Relaxed surfaces of N6Hf2RbSc3 (P-3m1)

Miller indices refer to the conventional cell with roughly a = 3.2 Å, c = 34.2 Å. A slab's termination, or an adsorbate's site, needn't be the most stable one. Unless it was free, the lattice is the bulk crystal's, which may come from another functional.

A (0001) slab (8 Hf, 24 N, 4 Rb and 12 Sc atoms), relaxed in r2SCAN with the first 38 atoms held:
48
Lattice="3.2284 0 0 0 5.5918 0 0 0 50.157" pbc="T T F"
N 0 0 12.65
N 1.614 2.796 12.65
Sc 0 1.864 13.928
Sc 1.614 4.66 13.928
N 1.614 0.932 15.22
N 0 3.728 15.22
Sc 0 0 16.511
Sc 1.614 2.796 16.511
N 0 1.864 17.801
N 1.614 4.66 17.801
Sc 1.614 0.932 19.092
Sc 0 3.728 19.092
N 0 0 20.382
N 1.614 2.796 20.382
Sc 0 1.864 21.673
Sc 1.614 4.66 21.673
N 1.614 0.932 22.963
N 0 3.728 22.963
Sc 0 0 24.254
Sc 1.614 2.796 24.254
N 0 1.864 25.544
N 1.614 4.66 25.544
Sc 1.614 0.932 26.837
Sc 0 3.728 26.837
N 0 0 28.115
N 1.614 2.796 28.115
Hf 0 1.864 29.543
Hf 1.614 4.66 29.543
N 1.614 0.932 30.518
N 0 3.728 30.518
Rb 0 0 32.815
Rb 1.614 2.796 32.815
N 0 1.864 35.113
N 1.614 4.66 35.113
Hf 1.614 0.932 36.088
Hf 0 3.728 36.088
N 0 0 37.511
N 1.614 2.796 37.511
Rb 0 0.069 8.189
N 1.614 4.683 10.236
N 0 1.842 10.278
Hf 1.614 0.944 11.249
Hf 0 3.715 11.173
Hf 0 1.852 38.903
Hf 1.614 4.674 38.986
N 1.614 0.955 39.878
N 0 3.704 39.921
Rb 1.614 2.723 41.967

A (01-13) slab (16 Hf, 48 N, 8 Rb and 24 Sc atoms), relaxed in r2SCAN with the first 59 atoms held:
96
Lattice="3.2284 0 0 -1.6142 35.2689 0 0 0 30.9942" pbc="T T F"
Sc 0 17.157 12.183
Sc 1.614 11.92 12.506
N 0 23.867 12.459
Rb 0 31.372 12.54
N 1.614 3.438 12.664
N 1.614 18.632 12.781
N 1.614 33.826 12.899
Rb 0 5.891 13.022
N 0 13.396 13.104
Sc 1.614 25.344 13.057
N 1.614 8.344 13.381
Sc 0 20.107 13.38
Hf 0 34.995 13.572
Sc 1.614 14.871 13.702
N 0 26.807 13.658
N 1.614 21.582 13.978
N 0 1.33 14.139
Hf 0 9.512 14.055
Hf 1.614 28.417 14.224
N 0 16.346 14.3
N 1.614 11.121 14.62
Sc 0 23.057 14.576
Hf 1.614 2.934 14.706
Sc 1.614 17.822 14.899
N 0 29.585 14.897
Sc 0 12.584 15.222
N 1.614 24.532 15.175
Rb 1.614 32.037 15.256
N 0 4.103 15.379
N 0 19.297 15.497
N 0 34.491 15.615
Rb 1.614 6.556 15.738
N 1.614 14.061 15.819
Sc 0 26.009 15.773
N 0 9.009 16.097
Sc 1.614 20.772 16.095
Hf 0 0.391 16.288
Sc 0 15.536 16.418
N 1.614 27.472 16.374
N 0 22.247 16.694
Hf 1.614 10.177 16.771
N 1.614 1.995 16.855
Hf 0 29.082 16.939
N 1.614 17.011 17.016
N 0 11.786 17.336
Sc 1.614 23.722 17.292
Hf 0 3.599 17.422
Sc 0 18.487 17.614
N 1.614 30.25 17.613
Sc 1.614 13.249 17.937
N 0 25.197 17.89
Rb 0 32.702 17.972
N 1.614 4.767 18.095
N 1.614 19.962 18.213
N 1.614 35.156 18.331
Rb 0 7.221 18.454
N 0 14.726 18.535
Sc 1.614 26.674 18.488
Sc 0 21.437 18.811
N 1.614 7.401 7.891
Hf 0 8.343 8.562
N 1.614 9.971 9.375
Rb 1.614 5.325 9.451
Sc 1.614 16.793 9.636
Sc 0 11.233 9.926
N 0 18.005 10.085
N 0 33.215 10.353
N 0 7.659 10.588
N 1.614 12.786 10.551
Sc 1.614 19.574 10.824
Hf 1.614 34.231 10.853
Sc 0 14.101 11.025
Hf 1.614 8.799 11.287
N 0 20.914 11.323
N 1.614 15.76 11.44
N 1.614 0.778 11.536
N 0 10.46 11.969
Sc 1.614 22.428 11.981
Hf 0 2.102 12.148
Hf 1.614 1.22 18.848
N 0 28.142 19.011
Sc 1.614 16.224 19.104
N 1.614 22.927 19.314
N 0 17.421 19.439
N 0 2.548 19.455
Hf 1.614 29.766 19.717
Sc 0 24.373 19.898
Hf 1.614 4.362 20.141
N 1.614 25.803 20.436
N 0 30.916 20.427
N 0 5.379 20.634
Sc 0 27.285 21.047
N 1.614 28.6 21.608
Rb 1.614 33.206 21.564
Hf 0 30.188 22.434
N 1.614 31.122 23.13

A (0 1 -1 16) slab (24 Hf, 72 N, 12 Rb and 36 Sc atoms), relaxed in r2SCAN with the first 55 atoms held:
144
Lattice="3.2284 0 0 0 56.3447 0 0 0 26.0862" pbc="T T F"
Hf 0 39.201 11.129
Sc 1.614 2.79 11.157
N 1.614 26.214 11.226
N 0 17.903 11.35
N 1.614 37.868 11.337
N 1.614 9.585 11.482
N 0 45.964 11.495
N 0 1.273 11.605
Sc 0 24.697 11.675
Hf 1.614 44.631 11.702
Sc 1.614 16.378 11.808
Sc 0 8.06 11.94
Rb 0 50.321 11.937
N 1.614 23.171 12.134
N 0 31.375 12.152
Hf 1.614 56.009 12.173
N 0 14.854 12.266
N 0 43.026 12.266
N 1.614 6.536 12.398
Hf 1.614 30.042 12.359
N 0 54.677 12.38
Sc 0 21.647 12.592
Rb 0 35.731 12.595
Sc 1.614 13.329 12.724
Hf 1.614 41.421 12.829
Sc 0 5.01 12.857
N 0 28.434 12.926
N 1.614 20.123 13.05
N 0 40.088 13.037
N 0 11.804 13.182
N 1.614 48.184 13.195
N 1.614 3.493 13.305
Sc 1.614 26.917 13.374
Hf 0 46.851 13.402
Sc 0 18.598 13.508
Sc 1.614 10.28 13.64
Rb 1.614 52.54 13.637
N 0 25.391 13.834
Hf 0 1.884 13.873
N 1.614 33.595 13.851
N 1.614 17.073 13.966
N 1.614 45.246 13.966
N 1.614 0.552 14.08
N 0 8.755 14.098
Hf 0 32.262 14.058
Sc 1.614 23.867 14.292
Rb 1.614 37.951 14.294
Sc 0 15.549 14.424
Hf 0 43.64 14.529
Sc 1.614 7.23 14.557
N 1.614 30.654 14.626
N 0 22.342 14.75
N 1.614 42.308 14.736
N 1.614 14.024 14.882
N 0 50.403 14.895
Rb 0 44.046 7.294
Rb 0 29.551 7.983
N 0 41.483 8.121
N 0 13.185 8.203
N 1.614 4.836 8.325
Sc 1.614 11.952 8.435
Sc 0 20.078 8.432
N 0 52.817 8.372
Hf 1.614 40.163 8.507
Sc 0 3.616 8.613
N 1.614 18.868 8.752
N 0 26.876 8.794
Hf 1.614 51.534 8.838
N 0 38.68 8.883
N 0 10.368 8.977
N 1.614 2.049 9.105
N 0 50.175 9.074
Hf 1.614 25.633 9.176
Sc 0 17.142 9.296
Sc 1.614 8.923 9.397
Sc 0 0.605 9.537
Hf 1.614 36.932 9.485
N 0 24.064 9.592
N 0 35.702 9.65
N 1.614 15.888 9.719
N 1.614 43.734 9.763
Rb 1.614 47.813 9.841
N 0 7.479 9.899
Sc 0 14.138 9.967
Sc 1.614 22.593 10.032
Hf 0 42.435 10.011
N 1.614 55.49 9.974
Sc 1.614 5.891 10.106
N 0 20.983 10.336
N 1.614 29.123 10.421
Hf 0 53.84 10.365
Rb 1.614 33.339 10.461
N 1.614 40.798 10.521
N 1.614 12.658 10.636
Hf 0 27.861 10.7
N 1.614 52.486 10.683
N 0 4.309 10.786
Sc 1.614 19.421 10.941
Sc 0 11.132 10.977
Sc 0 29.161 15.021
N 0 5.744 15.098
Sc 1.614 20.799 15.146
Hf 1.614 49.126 15.063
Sc 0 12.482 15.245
Hf 1.614 4.07 15.51
N 0 35.789 15.537
N 1.614 27.575 15.626
N 0 47.486 15.691
Rb 0 54.969 15.685
N 0 2.819 15.84
N 0 19.263 15.771
N 1.614 10.976 15.939
Sc 0 25.951 15.938
Hf 1.614 34.51 15.866
Sc 1.614 17.65 16.068
Sc 0 9.305 16.201
Hf 1.614 45.854 16.207
N 0 32.708 16.294
N 1.614 24.472 16.38
Rb 0 40.467 16.408
N 0 16.151 16.516
N 0 44.55 16.461
N 1.614 52.578 16.59
N 1.614 7.91 16.66
Sc 1.614 31.433 16.663
Sc 0 23.027 16.776
Hf 0 51.353 16.753
Sc 1.614 14.729 16.906
Hf 0 6.282 17.105
N 0 29.696 17.206
N 1.614 38.107 17.177
N 1.614 21.441 17.329
N 1.614 49.616 17.332
Hf 0 36.742 17.406
N 1.614 5.064 17.49
N 0 13.135 17.472
Sc 1.614 28.484 17.525
Sc 0 20.163 17.667
Hf 0 48.127 17.694
Sc 1.614 11.879 17.793
N 1.614 35.439 17.844
N 1.614 46.812 18.093
Rb 1.614 2.405 18.202
Rb 1.614 44.248 18.922

A (01-13) slab (16 Hf, 48 N, 8 Rb and 24 Sc atoms), relaxed in r2SCAN with the first 59 atoms held:
96
Lattice="3.2284 0 0 -1.6142 35.2689 0 0 0 30.9942" pbc="T T F"
Sc 0 17.157 12.183
Sc 1.614 11.92 12.506
N 0 23.867 12.459
Rb 0 31.372 12.54
N 1.614 3.438 12.664
N 1.614 18.632 12.781
N 1.614 33.826 12.899
Rb 0 5.891 13.022
N 0 13.396 13.104
Sc 1.614 25.344 13.057
N 1.614 8.344 13.381
Sc 0 20.107 13.38
Hf 0 34.995 13.572
Sc 1.614 14.871 13.702
N 0 26.807 13.658
N 1.614 21.582 13.978
N 0 1.33 14.139
Hf 0 9.512 14.055
Hf 1.614 28.417 14.224
N 0 16.346 14.3
N 1.614 11.121 14.62
Sc 0 23.057 14.576
Hf 1.614 2.934 14.706
Sc 1.614 17.822 14.899
N 0 29.585 14.897
Sc 0 12.584 15.222
N 1.614 24.532 15.175
Rb 1.614 32.037 15.256
N 0 4.103 15.379
N 0 19.297 15.497
N 0 34.491 15.615
Rb 1.614 6.556 15.738
N 1.614 14.061 15.819
Sc 0 26.009 15.773
N 0 9.009 16.097
Sc 1.614 20.772 16.095
Hf 0 0.391 16.288
Sc 0 15.536 16.418
N 1.614 27.472 16.374
N 0 22.247 16.694
Hf 1.614 10.177 16.771
N 1.614 1.995 16.855
Hf 0 29.082 16.939
N 1.614 17.011 17.016
N 0 11.786 17.336
Sc 1.614 23.722 17.292
Hf 0 3.599 17.422
Sc 0 18.487 17.614
N 1.614 30.25 17.613
Sc 1.614 13.249 17.937
N 0 25.197 17.89
Rb 0 32.702 17.972
N 1.614 4.767 18.095
N 1.614 19.962 18.213
N 1.614 35.156 18.331
Rb 0 7.221 18.454
N 0 14.726 18.535
Sc 1.614 26.674 18.488
Sc 0 21.437 18.811
N 1.614 7.474 7.865
Hf 0 8.408 8.558
Rb 1.614 5.388 9.423
N 1.614 10.003 9.386
Sc 0 11.307 9.945
N 0 33.21 10.365
N 0 7.682 10.567
N 1.614 12.808 10.559
Hf 1.614 34.229 10.853
Sc 0 14.216 11.095
Hf 1.614 8.828 11.277
N 1.614 0.777 11.54
N 1.614 15.694 11.68
N 0 10.457 11.981
Hf 0 2.104 12.146
Hf 1.614 1.225 18.845
Sc 1.614 16.194 19.033
N 0 28.112 19.049
N 1.614 22.879 19.445
N 0 2.545 19.459
N 0 17.684 19.66
Hf 1.614 29.833 19.707
Sc 0 24.359 19.93
Hf 1.614 4.364 20.142
Sc 1.614 19.089 20.191
N 0 30.973 20.38
N 0 5.378 20.641
N 1.614 25.76 20.669
N 0 20.618 20.867
Sc 0 27.443 21.103
Sc 1.614 21.945 21.379
Rb 1.614 33.356 21.511
N 1.614 28.694 21.619
N 0 23.538 22.082
Hf 0 30.338 22.43
Sc 1.614 24.752 22.486
N 1.614 31.295 23.072

A (01-12) slab (16 Hf, 48 N, 8 Rb and 24 Sc atoms), relaxed in r2SCAN with the first 54 atoms held:
96
Lattice="3.2284 0 0 0 34.7103 0 0 0 30.1105" pbc="T T F"
N 0 10.174 12.162
N 0 32.944 12.222
N 1.614 15.408 12.252
N 0 20.653 12.34
N 1.614 3.118 12.369
N 1.614 25.887 12.43
Rb 0 5.536 12.919
Sc 1.614 11.586 12.876
Sc 0 16.832 12.964
Hf 1.614 34.056 12.985
Sc 1.614 22.077 13.052
Hf 0 27.448 13.12
N 1.614 7.953 13.469
N 0 13.011 13.587
N 0 0.901 13.676
N 1.614 18.256 13.676
N 0 23.501 13.764
N 1.614 28.559 13.882
Hf 0 9.064 14.232
Sc 1.614 14.435 14.299
Hf 1.614 2.456 14.366
Sc 0 19.68 14.387
Rb 0 30.976 14.432
Sc 1.614 24.926 14.475
N 1.614 10.625 14.921
N 0 15.859 15.011
N 1.614 33.394 14.982
N 0 3.568 15.129
N 1.614 21.104 15.099
N 0 26.338 15.189
Sc 0 12.036 15.635
Rb 1.614 5.986 15.678
Sc 1.614 17.283 15.723
Hf 0 34.507 15.744
Sc 0 22.527 15.811
Hf 1.614 27.898 15.879
N 0 8.403 16.228
N 1.614 13.462 16.347
N 1.614 1.351 16.435
N 0 18.706 16.435
N 1.614 23.951 16.523
N 0 29.01 16.642
Hf 1.614 9.515 16.991
Hf 0 2.906 17.125
Sc 0 14.885 17.059
Sc 1.614 20.13 17.147
Sc 0 25.377 17.235
Rb 1.614 31.427 17.191
N 0 11.075 17.681
N 0 33.845 17.741
N 1.614 16.309 17.771
N 1.614 4.018 17.888
N 0 21.554 17.859
N 1.614 26.788 17.949
N 1.614 7.465 7.896
Hf 0 8.348 8.65
Rb 1.614 5.277 9.312
N 1.614 32.765 9.489
N 1.614 9.897 9.572
N 1.614 20.511 9.893
Sc 0 11.123 10.23
Hf 0 33.666 10.212
Sc 0 21.661 10.314
Sc 1.614 16.539 10.428
N 0 7.496 10.606
Rb 1.614 30.582 10.806
N 0 17.609 10.914
N 1.614 0.59 11.039
N 1.614 12.608 10.992
N 1.614 23.182 11.164
Hf 1.614 8.585 11.404
Sc 1.614 19.375 11.514
Sc 0 13.868 11.651
Hf 0 1.853 11.766
Sc 0 24.415 11.772
Hf 1.614 0.399 18.344
Sc 1.614 12.547 18.338
Sc 1.614 23.094 18.459
Sc 0 17.588 18.597
Hf 0 28.378 18.706
N 0 13.781 18.947
N 0 1.662 19.072
N 0 24.354 19.119
N 1.614 19.353 19.196
Rb 0 6.381 19.305
N 1.614 29.466 19.505
Sc 0 20.423 19.683
Sc 1.614 15.301 19.797
Hf 1.614 3.297 19.898
Sc 1.614 25.839 19.881
N 0 16.452 20.218
N 0 27.066 20.539
N 0 4.197 20.622
Rb 0 31.686 20.799
Hf 1.614 28.615 21.461
N 0 29.497 22.215

A (01-12) slab (24 Hf, 72 N, 12 Rb and 36 Sc atoms), relaxed in r2SCAN with the first 54 atoms held:
144
Lattice="3.2284 0 0 0 34.7103 0 0 0 35.6293" pbc="T T F"
N 1.614 10.625 14.921
N 0 15.859 15.011
N 1.614 33.394 14.982
N 0 3.568 15.129
N 1.614 21.104 15.099
N 0 26.338 15.189
Sc 0 12.036 15.635
Rb 1.614 5.986 15.678
Sc 1.614 17.283 15.723
Hf 0 34.507 15.744
Sc 0 22.527 15.811
Hf 1.614 27.898 15.879
N 0 8.403 16.228
N 1.614 13.462 16.347
N 1.614 1.351 16.435
N 0 18.706 16.435
N 1.614 23.951 16.523
N 0 29.01 16.642
Hf 1.614 9.515 16.991
Hf 0 2.906 17.125
Sc 0 14.885 17.059
Sc 1.614 20.13 17.147
Sc 0 25.377 17.235
Rb 1.614 31.427 17.191
N 0 11.075 17.681
N 0 33.845 17.741
N 1.614 16.309 17.771
N 1.614 4.018 17.888
N 0 21.554 17.859
N 1.614 26.788 17.949
Rb 0 6.436 18.438
Sc 1.614 12.487 18.395
Hf 1.614 0.247 18.504
Sc 0 17.733 18.482
Sc 1.614 22.978 18.571
Hf 0 28.348 18.638
N 1.614 8.853 18.988
N 0 13.912 19.106
N 0 1.802 19.194
N 1.614 19.157 19.194
N 0 24.401 19.283
N 1.614 29.46 19.401
Hf 0 9.965 19.75
Sc 1.614 15.336 19.818
Hf 1.614 3.356 19.885
Sc 0 20.581 19.906
Sc 1.614 25.827 19.994
Rb 0 31.877 19.951
N 1.614 11.525 20.44
N 0 16.76 20.53
N 1.614 34.295 20.5
N 0 4.469 20.648
N 1.614 22.005 20.618
N 0 27.239 20.708
N 1.614 7.595 7.81
Hf 0 8.453 8.599
Rb 1.614 5.346 9.09
N 1.614 32.698 9.425
N 1.614 9.956 9.578
N 1.614 20.533 9.93
Hf 0 33.602 10.151
Sc 0 11.168 10.275
Sc 0 21.674 10.315
N 0 7.539 10.525
Sc 1.614 16.571 10.478
Rb 1.614 30.497 10.777
N 1.614 0.482 11.026
N 1.614 12.621 11.034
N 0 17.664 10.967
N 1.614 23.21 11.196
Hf 1.614 8.599 11.362
Sc 1.614 19.378 11.497
Sc 0 13.87 11.714
Hf 0 1.766 11.773
Sc 0 24.41 11.811
N 0 32.838 12.144
N 0 10.169 12.205
N 1.614 15.433 12.204
N 1.614 3.057 12.336
N 0 20.668 12.409
N 1.614 25.924 12.548
Rb 0 5.479 12.585
Sc 1.614 11.528 12.94
Hf 1.614 33.904 12.932
Sc 0 16.895 13.047
Sc 1.614 22.043 13.03
Hf 0 27.215 13.282
N 1.614 7.924 13.413
N 0 0.883 13.645
N 0 13.031 13.648
N 1.614 18.22 13.736
N 0 23.523 13.822
N 1.614 28.499 13.839
Hf 0 9.008 14.184
Rb 0 30.862 14.229
Hf 1.614 2.5 14.363
Sc 1.614 14.446 14.358
Sc 0 19.689 14.372
Sc 1.614 24.818 14.504
Sc 0 13.045 21.125
Hf 0 0.653 21.266
Sc 1.614 18.174 21.257
Sc 0 23.417 21.271
Rb 1.614 7.001 21.4
Hf 1.614 28.855 21.445
N 0 9.364 21.791
N 1.614 14.341 21.807
N 0 19.643 21.893
N 1.614 2.27 21.984
N 1.614 24.833 21.982
N 0 29.94 22.216
Hf 1.614 10.648 22.347
Sc 0 15.82 22.599
Sc 1.614 20.968 22.582
Hf 0 3.96 22.698
Sc 0 26.336 22.69
Rb 1.614 32.384 23.045
N 0 11.939 23.081
N 1.614 17.195 23.22
N 0 0.096 23.293
N 0 22.431 23.425
N 1.614 27.694 23.424
N 1.614 5.025 23.485
Sc 1.614 13.453 23.818
Hf 1.614 1.387 23.856
Sc 1.614 23.993 23.916
Sc 0 18.485 24.132
Hf 0 29.264 24.267
N 0 14.653 24.433
N 0 2.671 24.603
N 0 25.242 24.595
N 1.614 20.2 24.662
Rb 0 7.366 24.852
N 1.614 30.324 25.105
Sc 0 21.293 25.151
Sc 1.614 16.189 25.314
Sc 1.614 26.695 25.354
Hf 1.614 4.261 25.478
N 0 17.33 25.699
N 0 27.908 26.051
N 0 5.165 26.204
Rb 0 32.517 26.539
Hf 1.614 29.411 27.03
N 0 30.268 27.819

A (0 1 -1 16) slab (24 Hf, 72 N, 12 Rb and 36 Sc atoms), relaxed in r2SCAN with the first 56 atoms held:
144
Lattice="3.2284 0 0 0 56.3447 0 0 0 25.9671" pbc="T T F"
Sc 1.614 7.23 11.025
N 1.614 30.654 11.094
N 0 22.342 11.218
N 1.614 42.308 11.204
N 1.614 14.024 11.35
N 0 50.403 11.363
N 0 5.713 11.473
Sc 0 29.137 11.542
Hf 1.614 49.071 11.57
Sc 1.614 20.818 11.676
Sc 0 12.5 11.808
Rb 0 54.76 11.805
Hf 1.614 4.104 12.041
N 1.614 27.611 12.002
N 0 35.814 12.019
N 0 19.293 12.134
N 0 47.465 12.134
N 0 2.772 12.248
Hf 1.614 34.482 12.226
N 1.614 10.975 12.265
Sc 0 26.087 12.46
Rb 0 40.171 12.462
Sc 1.614 17.769 12.592
Sc 0 9.45 12.725
Hf 1.614 45.86 12.697
N 0 32.874 12.794
N 1.614 24.562 12.917
N 0 44.528 12.904
N 0 16.244 13.05
N 1.614 52.623 13.063
N 1.614 7.932 13.173
Sc 1.614 31.356 13.242
Hf 0 51.291 13.27
Sc 0 23.037 13.376
Rb 1.614 0.635 13.505
Sc 1.614 14.719 13.508
Hf 0 6.324 13.741
N 0 29.831 13.702
N 1.614 38.034 13.719
N 1.614 21.513 13.833
N 1.614 49.685 13.833
N 1.614 4.992 13.948
Hf 0 36.702 13.926
N 0 13.195 13.965
Sc 1.614 28.306 14.159
Rb 1.614 42.39 14.162
Sc 0 19.988 14.291
Sc 1.614 11.669 14.425
Hf 0 48.08 14.397
N 1.614 35.093 14.494
N 0 26.782 14.617
N 1.614 46.747 14.604
N 1.614 18.464 14.75
N 0 54.843 14.763
N 0 10.152 14.873
Sc 0 33.576 14.942
Rb 0 48.459 7.178
Rb 0 33.967 7.904
N 0 45.9 8.006
N 0 0.911 8.228
N 1.614 9.3 8.201
Sc 0 24.515 8.303
Sc 1.614 16.204 8.43
Hf 1.614 44.582 8.405
Sc 0 8.069 8.459
N 1.614 23.239 8.637
N 0 31.308 8.652
Hf 1.614 55.977 8.699
N 0 14.995 8.753
N 0 43.096 8.768
N 0 54.622 8.936
N 1.614 6.483 8.978
Hf 1.614 30.103 9.045
Sc 0 21.644 9.187
Sc 1.614 13.257 9.292
Hf 1.614 41.355 9.348
Sc 0 5.052 9.404
N 0 28.479 9.466
N 0 40.13 9.516
N 1.614 20.219 9.582
N 1.614 48.161 9.638
N 0 12.013 9.718
Rb 1.614 52.242 9.718
N 1.614 3.579 9.845
Sc 1.614 27.055 9.876
Hf 0 46.857 9.892
Sc 1.614 10.245 9.968
Sc 0 18.722 10.034
Hf 0 1.94 10.234
N 0 25.391 10.199
N 1.614 17.112 10.334
N 1.614 33.554 10.266
Rb 1.614 37.75 10.4
N 1.614 45.225 10.408
N 1.614 0.582 10.543
N 0 8.777 10.638
Hf 0 32.313 10.617
Sc 1.614 23.882 10.818
Sc 0 15.54 10.936
Hf 0 43.585 11.034
Hf 1.614 53.566 14.933
Sc 1.614 25.266 15.031
Sc 0 16.925 15.149
N 1.614 32.03 15.329
Hf 1.614 8.493 15.35
N 0 40.224 15.424
Rb 0 3.056 15.567
N 0 23.694 15.634
N 0 51.925 15.559
N 0 7.252 15.701
Hf 1.614 38.866 15.733
N 1.614 15.415 15.768
Sc 1.614 22.084 15.933
Sc 0 30.561 15.999
Sc 0 13.751 16.091
N 0 37.227 16.122
Hf 1.614 50.294 16.075
N 1.614 28.793 16.249
Rb 0 44.908 16.249
N 0 48.989 16.329
N 0 20.587 16.385
N 1.614 0.676 16.451
N 1.614 12.327 16.501
Sc 1.614 35.754 16.563
Hf 0 55.796 16.619
Sc 0 27.549 16.675
Sc 1.614 19.162 16.78
Hf 0 10.704 16.922
N 0 34.323 16.989
N 1.614 42.528 17.031
N 1.614 25.811 17.214
N 1.614 54.055 17.199
N 1.614 9.498 17.315
N 0 17.567 17.33
Hf 0 41.174 17.269
Sc 0 24.602 17.537
Sc 1.614 32.737 17.509
Hf 0 52.569 17.562
Sc 1.614 16.291 17.665
N 1.614 39.895 17.739
N 0 31.506 17.766
N 1.614 51.251 17.961
Rb 1.614 6.839 18.063
Rb 1.614 48.691 18.789

A (0001) slab (4 Hf, 12 N, 2 Rb and 6 Sc atoms), relaxed in r2SCAN with the first 17 atoms held:
24
Lattice="3.2284 0 0 -1.6142 2.7959 0 0 0 47.859" pbc="T T F"
N 0 0 12.65
Sc 0 1.864 13.928
N 1.614 0.932 15.22
Sc 0 0 16.511
N 0 1.864 17.801
Sc 1.614 0.932 19.092
N 0 0 20.382
Sc 0 1.864 21.673
N 1.614 0.932 22.963
Sc 0 0 24.254
N 0 1.864 25.544
Sc 1.614 0.932 26.837
N 0 0 28.115
Hf 0 1.864 29.543
N 1.614 0.932 30.518
Rb 0 0 32.815
N 0 1.864 35.113
Rb 0 0 8.145
N 0 1.864 10.221
Hf 1.614 0.932 11.271
Hf 1.614 0.932 36.124
N 0 0 37.458
Hf 0 1.864 38.994
N 1.614 0.932 39.794

A (01-11) slab (16 Hf, 48 N, 8 Rb and 24 Sc atoms), relaxed in r2SCAN with the first 41 atoms held:
96
Lattice="3.2284 0 0 -1.6142 34.3709 0 0 0 29.1132" pbc="T T F"
N 1.614 22.747 12.279
N 0 9.82 12.399
Hf 0 33.331 12.35
Sc 1.614 18.889 12.594
Rb 0 5.135 12.781
N 0 27.78 12.803
N 1.614 15.03 12.909
Sc 0 24.111 13.103
N 0 0.455 13.163
Sc 1.614 11.17 13.224
N 0 20.251 13.418
N 1.614 7.501 13.523
Rb 1.614 30.145 13.545
Sc 0 16.392 13.733
N 1.614 25.461 13.928
Hf 1.614 1.949 13.976
N 0 12.533 14.048
Sc 1.614 21.613 14.242
N 0 32.511 14.287
Hf 0 8.547 14.373
N 1.614 17.754 14.557
Hf 0 26.961 14.74
N 0 2.997 14.826
Sc 1.614 13.895 14.872
N 0 22.975 15.066
Hf 1.614 33.559 15.137
N 1.614 10.047 15.186
Sc 0 19.116 15.38
Rb 1.614 5.363 15.568
N 1.614 28.008 15.59
N 0 15.257 15.695
N 1.614 0.682 15.95
Sc 1.614 24.338 15.889
Sc 0 11.397 16.01
N 1.614 20.478 16.204
N 0 7.728 16.31
Rb 0 30.373 16.332
Sc 1.614 16.619 16.519
N 0 25.688 16.714
Hf 0 2.177 16.763
N 1.614 12.761 16.834
N 1.614 7.297 7.96
Hf 0 8.137 8.75
N 0 32.308 8.765
Rb 1.614 5.017 9.207
Hf 1.614 33.163 9.535
Sc 1.614 13.572 9.571
N 1.614 9.638 9.781
N 0 22.753 9.822
Sc 0 18.852 9.969
Rb 0 30.032 10.039
N 0 14.71 10.18
Sc 1.614 23.847 10.299
N 1.614 0.366 10.495
Sc 0 10.768 10.514
N 1.614 19.837 10.626
N 0 7.197 10.669
Sc 1.614 16.102 11.076
N 1.614 12.368 11.227
Hf 0 1.549 11.337
N 0 25.365 11.284
Sc 0 21.524 11.354
Hf 1.614 8.218 11.531
N 1.614 32.317 11.479
N 0 17.472 11.624
N 1.614 2.761 12.05
Hf 1.614 26.551 12.087
Sc 0 13.62 12.187
Hf 1.614 8.961 17.03
Sc 0 21.781 16.951
N 1.614 32.747 17.061
N 0 18.018 17.274
N 1.614 3.191 17.633
Hf 1.614 27.273 17.586
N 0 10.141 17.814
Sc 0 14.117 17.789
Hf 0 33.958 17.777
N 1.614 23.171 17.894
Sc 1.614 19.193 18.231
N 1.614 15.515 18.322
N 0 28.29 18.455
N 0 0.771 18.617
Sc 0 24.7 18.551
Sc 1.614 11.687 18.787
N 0 20.864 18.957
Rb 0 5.485 19.087
N 0 12.705 19.323
Sc 0 16.797 19.263
N 1.614 25.839 19.336
Sc 1.614 21.9 19.531
Hf 1.614 2.346 19.577
N 1.614 17.954 19.794
Rb 1.614 30.449 19.931
N 0 3.199 20.346
Hf 0 27.327 20.362
N 1.614 28.16 21.167

A (10-10) slab (16 Hf, 48 N, 8 Rb and 24 Sc atoms), relaxed in r2SCAN:
96
Lattice="3.2284 0 0 0 34.257 0 0 0 28.0156" pbc="T T F"
N 1.614 7.24 7.892
N 1.614 32.109 7.923
Hf 0 8.01 8.769
Hf 0 32.881 8.779
Rb 1.614 4.854 8.933
Rb 1.614 29.709 8.965
N 0 12.126 9.25
Sc 0 15.899 9.243
Sc 0 23.798 9.171
N 0 19.88 9.257
Sc 1.614 20.888 9.837
N 1.614 24.926 9.795
N 1.614 0.036 9.94
Sc 1.614 13.063 9.94
N 1.614 16.942 9.859
N 1.614 9.296 9.979
N 0 6.859 10.579
Sc 0 10.601 10.582
N 0 31.788 10.617
Sc 0 18.506 10.673
N 0 22.523 10.714
N 0 14.628 10.81
Hf 0 1.171 10.921
Hf 0 26.224 10.964
Hf 1.614 7.839 11.494
N 1.614 27.334 11.534
Hf 1.614 32.706 11.551
N 1.614 2.33 11.687
N 1.614 19.743 11.723
N 1.614 11.927 11.799
Sc 1.614 15.818 11.805
Sc 1.614 23.567 11.809
Rb 0 4.634 12.381
Rb 0 29.55 12.488
Sc 0 13.185 12.625
N 0 25.003 12.585
N 0 34.236 12.605
N 0 9.245 12.685
N 0 17.123 12.664
Sc 0 20.983 12.655
Sc 1.614 10.582 13.416
N 1.614 6.843 13.521
Sc 1.614 18.409 13.499
N 1.614 22.359 13.516
N 1.614 31.859 13.492
Hf 1.614 1.463 13.611
N 1.614 14.49 13.581
Hf 1.614 26.407 13.72
Hf 0 7.85 14.296
N 0 19.767 14.435
Hf 0 32.794 14.405
N 0 2.398 14.524
N 0 11.898 14.499
Sc 0 15.848 14.517
N 0 27.414 14.495
Sc 0 23.675 14.599
N 1.614 25.012 15.331
N 1.614 0.021 15.41
N 1.614 9.254 15.43
Sc 1.614 13.273 15.36
N 1.614 17.134 15.352
Sc 1.614 21.072 15.391
Rb 1.614 4.707 15.527
Rb 1.614 29.623 15.635
Sc 0 10.69 16.206
Sc 0 18.439 16.21
N 0 22.33 16.216
N 0 14.514 16.293
N 0 31.927 16.329
Hf 0 1.551 16.464
N 0 6.923 16.482
Hf 0 26.418 16.521
Hf 1.614 8.033 17.052
Hf 1.614 33.086 17.094
N 1.614 19.629 17.206
N 1.614 11.734 17.302
Sc 1.614 15.751 17.342
N 1.614 2.469 17.399
Sc 1.614 23.656 17.433
N 1.614 27.398 17.436
N 0 24.961 18.037
Sc 0 21.194 18.075
N 0 34.221 18.075
N 0 9.33 18.22
Sc 0 13.369 18.178
N 0 17.315 18.157
Sc 1.614 10.459 18.845
N 1.614 14.377 18.758
Sc 1.614 18.358 18.772
N 1.614 22.131 18.766
Rb 0 4.548 19.051
Rb 0 29.403 19.083
Hf 1.614 1.375 19.237
Hf 1.614 26.247 19.247
N 0 2.148 20.093
N 0 27.017 20.123
